Relaxed point defects in Zr3NbC4 (R-3m)

Each is one defect in a periodic cell, named by the atoms that it adds and removes. Nearby atoms may have rearranged, and its site needn't be the most stable one. Unless it was free, the lattice is the bulk crystal's, which may come from another functional.

Pd in place of one Zr atom (C36Nb9PdZr26), relaxed in r2SCAN:
72
Lattice="9.8591 0 0 -4.9295 -8.5382 0 13.1455 7.5895 -10.7492" pbc="T T T"
Pd 8.219 -0.947 -10.748
Zr 14.812 -0.947 -10.747
Zr 18.079 4.745 -10.744
Zr 11.515 4.762 -10.747
C 6.581 -1.893 -9.373
C 9.858 -1.894 -9.371
C 13.149 -1.894 -9.38
C 8.219 0.946 -9.371
C 11.493 0.943 -9.38
C 14.805 0.944 -9.381
C 9.864 3.796 -9.38
C 13.149 3.811 -9.381
C 16.435 3.796 -9.38
Zr 4.939 -2.841 -8.022
Zr 8.222 -2.838 -8.027
Zr 11.503 -2.841 -8.027
Zr 6.583 0.001 -8.027
Zr 9.859 0 -8.029
Zr 13.149 0.002 -8.024
Zr 8.221 2.844 -8.027
Zr 11.506 2.848 -8.024
Zr 14.794 2.849 -8.024
C 3.286 -3.795 -6.656
C 6.579 -3.793 -6.63
C 9.86 -3.794 -6.631
C 4.934 -0.944 -6.63
C 8.221 -0.946 -6.64
C 11.504 -0.946 -6.632
C 6.574 1.898 -6.631
C 9.862 1.897 -6.632
C 13.151 1.901 -6.629
Nb 1.646 -4.742 -5.373
Nb 4.941 -4.748 -5.362
Nb 3.288 -1.886 -5.362
Nb 6.574 -1.897 -5.373
Nb 9.863 -1.896 -5.373
Nb 4.934 0.941 -5.384
Nb 8.219 0.952 -5.373
Nb 11.508 0.952 -5.373
Nb 13.141 3.802 -5.384
C 4.931 -2.845 -4.118
C 8.22 -2.842 -4.115
C 11.507 -2.843 -4.116
C 6.578 0.001 -4.115
C 9.861 0.001 -4.107
C 13.148 -0.002 -4.117
C 8.221 2.849 -4.116
C 11.502 2.849 -4.117
C 14.797 2.851 -4.09
Zr 3.288 -3.794 -2.723
Zr 6.576 -3.793 -2.722
Zr 9.861 -3.789 -2.72
Zr 4.933 -0.947 -2.722
Zr 8.222 -0.945 -2.718
Zr 11.499 -0.946 -2.72
Zr 6.579 1.896 -2.72
Zr 9.86 1.893 -2.72
Zr 13.144 1.896 -2.725
C 4.933 -4.756 -1.365
C 1.648 -4.741 -1.366
C 8.218 -4.741 -1.366
C 3.277 -1.889 -1.365
C 6.589 -1.888 -1.367
C 9.863 -1.89 -1.375
C 4.933 0.949 -1.366
C 8.224 0.948 -1.375
C 11.501 0.948 -1.375
Zr -1.659 -8.536 0
Zr -3.292 -5.707 0
Zr 0.004 -5.69 -0.002
Zr 3.3 -5.708 0.001
Zr 1.636 -2.826 0.001

Pd in place of one Nb atom (C36Nb8PdZr27), relaxed in r2SCAN:
72
Lattice="9.8591 0 0 -4.9295 -8.5382 0 13.1455 7.5895 -10.7492" pbc="T T T"
Zr 8.214 -0.95 -10.743
Zr 16.438 1.893 -10.738
Zr 14.788 4.751 -10.738
C 6.572 -1.898 -9.351
C 9.855 -1.899 -9.376
C 13.151 -1.897 -9.375
C 8.212 0.946 -9.376
C 14.791 0.946 -9.375
C 11.505 0.95 -9.358
C 9.862 3.799 -9.375
C 13.144 3.798 -9.375
C 16.43 3.794 -9.381
Zr 4.934 -2.844 -8.003
Zr 8.213 -2.843 -7.998
Zr 11.505 -2.847 -8.024
Zr 6.574 -0.005 -7.998
Zr 9.863 0.002 -8.032
Zr 13.144 0 -8.034
Zr 8.216 2.849 -8.024
Zr 11.501 2.845 -8.034
Zr 14.791 2.848 -8.026
C 3.284 -3.796 -6.631
C 6.574 -3.837 -6.624
C 9.861 -3.797 -6.629
C 11.502 -0.952 -6.63
C 4.894 -0.927 -6.624
C 8.255 -0.926 -6.622
C 6.572 1.9 -6.629
C 9.856 1.899 -6.63
C 13.149 1.899 -6.627
Pd 6.573 -1.897 -5.375
Nb 9.873 -1.896 -5.374
Nb 13.131 -1.899 -5.375
Nb 11.503 0.949 -5.374
Nb 8.224 0.96 -5.374
Nb 14.783 0.958 -5.375
Nb 6.572 3.794 -5.375
Nb 9.851 3.783 -5.375
Nb 13.151 3.786 -5.375
C 4.891 -2.869 -4.127
C 8.252 -2.868 -4.125
C 11.502 -2.842 -4.119
C 6.572 0.042 -4.125
C 9.861 0.001 -4.118
C 13.144 0.002 -4.12
C 8.219 2.844 -4.119
C 11.503 2.844 -4.12
C 14.785 2.844 -4.122
Zr 6.572 -3.79 -2.751
Zr 4.933 -0.952 -2.751
Zr 3.283 -3.797 -2.717
Zr 9.861 -3.795 -2.715
Zr 8.211 -0.951 -2.746
Zr 11.5 -0.947 -2.725
Zr 6.574 1.899 -2.715
Zr 9.859 1.895 -2.725
Zr 13.143 1.896 -2.723
C 1.64 -4.745 -1.391
C 4.933 -4.741 -1.374
C 8.214 -4.741 -1.374
C 3.291 -1.895 -1.374
C 6.574 -1.897 -1.398
C 9.854 -1.898 -1.374
C 4.931 0.946 -1.374
C 8.213 0.944 -1.374
C 11.504 0.95 -1.368
Zr 0 -5.692 0
Zr 6.567 -5.687 -0.011
Zr 4.931 -2.845 -0.006
Zr 8.215 -2.844 0
Zr 3.287 -0.008 -0.011
Zr 6.574 -0.002 0

Pd in place of one C atom (C35Nb9PdZr27), relaxed in r2SCAN:
72
Lattice="9.8591 0 0 -4.9295 -8.5382 0 13.1455 7.5895 -10.7492" pbc="T T T"
C 6.577 -1.895 -9.395
C 9.86 -1.894 -9.385
C 13.151 -1.896 -9.384
C 8.219 0.948 -9.385
C 11.504 0.95 -9.379
C 14.793 0.948 -9.379
C 9.863 3.799 -9.384
C 13.147 3.799 -9.379
C 16.437 3.798 -9.386
Zr 9.953 0.054 -8.133
Zr 16.343 0.056 -8.139
Zr 13.149 5.587 -8.139
Zr 4.929 -2.847 -8.044
Zr 11.509 -2.846 -8.04
Zr 13.149 -0.006 -8.011
Zr 8.22 2.852 -8.04
Zr 11.499 2.852 -8.011
Zr 14.797 2.851 -8.011
C 3.288 -3.794 -6.642
C 6.559 -3.799 -6.631
C 9.881 -3.8 -6.632
C 4.92 -0.959 -6.631
C 11.522 -0.959 -6.632
C 6.579 1.919 -6.632
C 9.86 1.919 -6.632
C 13.15 1.9 -6.634
Pd 8.217 -0.948 -6.472
Nb 8.224 -4.719 -5.363
Nb 3.291 -1.89 -5.375
Nb 4.955 0.943 -5.363
Nb 11.492 0.943 -5.357
Nb 9.868 3.795 -5.375
Nb 16.433 3.796 -5.385
Nb 6.327 -2.039 -5.283
Nb 10.112 -2.037 -5.282
Nb 8.222 1.237 -5.282
C 3.29 -5.661 -4.068
C 1.672 -2.858 -4.068
C 4.906 -2.86 -4.063
C 8.22 -2.865 -4.13
C 6.558 0.013 -4.13
C 9.879 0.011 -4.129
C 13.149 0.017 -4.117
C 11.518 2.84 -4.117
C 14.779 2.841 -4.121
Zr 8.222 -0.945 -2.797
Zr 3.292 -3.791 -2.718
Zr 6.576 -3.808 -2.705
Zr 9.859 -3.806 -2.698
Zr 1.656 -0.934 -2.692
Zr 4.92 -0.939 -2.705
Zr 6.563 1.903 -2.698
Zr 9.878 1.901 -2.692
Zr 13.146 1.898 -2.733
C 1.632 -4.75 -1.355
C 4.942 -4.749 -1.355
C 8.222 -4.742 -1.37
C 3.288 -1.884 -1.355
C 6.579 -1.894 -1.373
C 9.862 -1.897 -1.383
C 4.934 0.954 -1.37
C 8.218 0.951 -1.383
C 11.505 0.95 -1.379
Zr 0.002 -5.691 -0.018
Zr 3.289 -5.677 -0.023
Zr 6.576 -5.674 -0.017
Zr 1.658 -2.852 -0.023
Zr 4.933 -2.844 0
Zr 8.205 -2.844 -0.034
Zr 3.303 -0.006 -0.017
Zr 6.569 -0.011 -0.034
Zr 9.854 -0.003 -0.01
